Relaxed structures: GaAs0.6875Sb0.3125/AlAs0.375Sb0.625 on In0.9375Al0.0625P(001)

Each layer is strained to the substrate's lattice, and an alloy is one quasirandom cell.

Bulk GaAs0.6875Sb0.3125, strained in its (001) plane (11 As, 16 Ga and 5 Sb atoms), relaxed in r2SCAN+rVV10:
32
Lattice="8.2859 0 0 0 8.2859 0 0 0 11.4723" pbc="T T T"
Ga 0.111 0.092 0.739
Ga 4.022 -0.001 0.826
Ga 0.006 4.057 0.793
Ga 4.144 4.137 0.876
As 2.047 0.016 2.241
Sb 6.228 0.012 2.217
As 2.058 4.127 2.227
As 6.232 4.122 2.233
Ga 2.069 2.066 3.616
Ga 2.053 6.22 3.598
Ga 6.213 2.153 3.705
Ga 6.229 6.125 3.68
As 0.027 2.075 5.019
As 4.113 2.075 5.018
As 0.026 6.21 5.019
As 4.114 6.208 5.018
Ga 0.006 0.001 6.402
Ga 4.138 0.015 6.421
Ga 0.098 4.142 6.356
Ga 4.039 4.127 6.378
As 2.056 0.016 7.804
As 6.232 0.026 7.805
As 2.053 4.124 7.807
Sb 6.227 4.132 7.823
Ga 2.067 6.202 9.133
Ga 1.993 2.081 9.222
Ga 6.216 6.323 9.24
Ga 6.312 1.98 9.325
As 0.042 2.071 10.755
Sb 4.119 2.069 10.758
Sb 0.034 6.218 10.752
Sb 4.107 6.213 10.753

Bulk AlAs0.375Sb0.625, strained in its (001) plane (AlAs0.375Sb0.625), relaxed in r2SCAN+rVV10:
{"group": "Pm", "cell": {"a": 8.286, "b": 8.286, "c": 12.17, "beta": 90.0}, "sites": [["Al", "1a", 0.252, 0, 0.3119], ["Al", "1a", 0.2639, 0, 0.8185], ["Al", "1a", 0.7345, 0, 0.8217], ["Al", "1a", 0.75, 0, 0.3261], ["Al", "1b", 0.25, 0.5, 0.8081], ["Al", "1b", 0.2626, 0.5, 0.3038], ["Al", "1b", 0.735, 0.5, 0.3178], ["Al", "1b", 0.75, 0.5, 0.8118], ["Al", "2c", 0.0015, 0.2348, 0.5547], ["Al", "2c", 0.0143, 0.2494, 0.0747], ["Al", "2c", 0.4877, 0.2366, 0.0653], ["Al", "2c", 0.4975, 0.2495, 0.5458], ["As", "1a", 0.0055, 0, 0.4314], ["As", "1a", 0.4955, 0, 0.9432], ["As", "1a", 0.4958, 0, 0.4324], ["As", "1b", 0.4933, 0.5, 0.4328], ["As", "2c", 0.2558, 0.246, 0.193], ["Sb", "1a", 0.0028, 0, 0.9419], ["Sb", "1b", 0.0038, 0.5, 0.9425], ["Sb", "1b", 0.0039, 0.5, 0.4332], ["Sb", "1b", 0.4964, 0.5, 0.9422], ["Sb", "2c", 0.2541, 0.2448, 0.6828], ["Sb", "2c", 0.7452, 0.2451, 0.6827], ["Sb", "2c", 0.7465, 0.2458, 0.1914]]}

A superlattice of the two layers (24 Al, 29 As, 24 Ga and 19 Sb atoms), relaxed in r2SCAN:
96
Lattice="8.2859 0 0 0 8.2859 0 0 0 35.457" pbc="T T T"
Ga 4.031 0.004 0.609
Ga 0.119 0.077 0.664
Ga 4.107 4.133 0.709
Ga 0.033 4.076 0.765
As 2.09 0.011 2.12
Sb 6.203 0.006 2.096
As 6.199 4.126 2.121
As 2.086 4.129 2.166
Ga 2.092 2.052 3.536
Ga 2.08 6.229 3.522
Ga 6.194 2.148 3.605
Ga 6.208 6.128 3.59
As 0.025 2.07 4.93
As 0.026 6.213 4.932
As 4.117 2.07 4.971
As 4.12 6.211 4.975
Ga 0.006 0 6.345
Ga 0.097 4.141 6.292
Ga 4.044 4.126 6.341
Ga 4.14 0.015 6.389
As 2.053 0.013 7.779
As 6.239 0.024 7.778
As 2.049 4.124 7.775
Sb 6.235 4.131 7.796
Ga 2.066 6.2 9.132
Ga 1.998 2.08 9.216
Ga 6.218 6.326 9.228
Ga 6.319 1.976 9.313
As 0.042 2.07 10.764
Sb 4.129 2.064 10.772
Sb 0.028 6.221 10.761
Sb 4.114 6.217 10.769
Ga 0.11 0.093 12.241
Ga 4.026 0.001 12.345
Ga 8.283 4.059 12.286
Ga 4.158 4.136 12.377
As 2.053 4.127 13.708
As 2.04 0.018 13.763
Sb 6.238 0.012 13.759
As 6.241 4.121 13.774
Ga 2.057 2.091 15.132
Ga 2.047 6.197 15.111
Ga 6.242 6.125 15.247
Ga 6.227 2.152 15.272
As 0.059 2.094 16.616
As 4.083 2.094 16.566
As 0.061 6.19 16.61
As 4.087 6.192 16.559
Al 4.037 0.013 17.924
Al 0.133 4.144 18.015
Al 4.017 4.131 17.963
Al 0.114 8.283 17.974
Sb 6.198 0.013 19.443
As 2.095 0.012 19.464
As 2.096 4.131 19.509
Sb 6.197 4.13 19.455
Al 2.085 2.063 20.925
Al 2.148 6.223 20.866
Al 6.107 6.217 21.026
Al 6.208 2.069 21.081
As 0.036 2.068 22.396
As 4.109 2.068 22.407
As 4.088 6.218 22.419
Sb 0.026 6.218 22.467
Al 4.123 0.006 23.812
Al 4.121 4.137 23.808
Al 0.01 0.138 23.932
Al 0.011 4.006 23.927
Sb 2.107 0.047 25.497
Sb 6.171 0.044 25.495
Sb 2.107 4.096 25.497
Sb 6.171 4.099 25.495
Al 2.07 6.215 27.037
Al 6.216 6.217 27.076
Al 2.186 2.071 27.169
Al 6.082 2.069 27.2
Sb 0.017 2.067 28.681
As 4.108 2.066 28.694
Sb 0.028 6.22 28.688
Sb 4.118 6.219 28.68
Al 4.046 0.112 30.204
Al 4.055 4.031 30.184
Al 0.115 0.007 30.321
Al 0.106 4.137 30.302
As 2.122 4.103 31.723
As 2.121 0.039 31.769
Sb 6.183 0.042 31.769
Sb 6.182 4.103 31.758
Al 2.189 6.189 33.093
Al 2.086 2.098 33.219
Al 6.064 6.211 33.308
Al 6.217 2.077 33.434
As 0.066 2.101 34.714
As 4.089 2.094 34.712
Sb 0.045 6.193 34.654
As 4.061 6.19 34.712
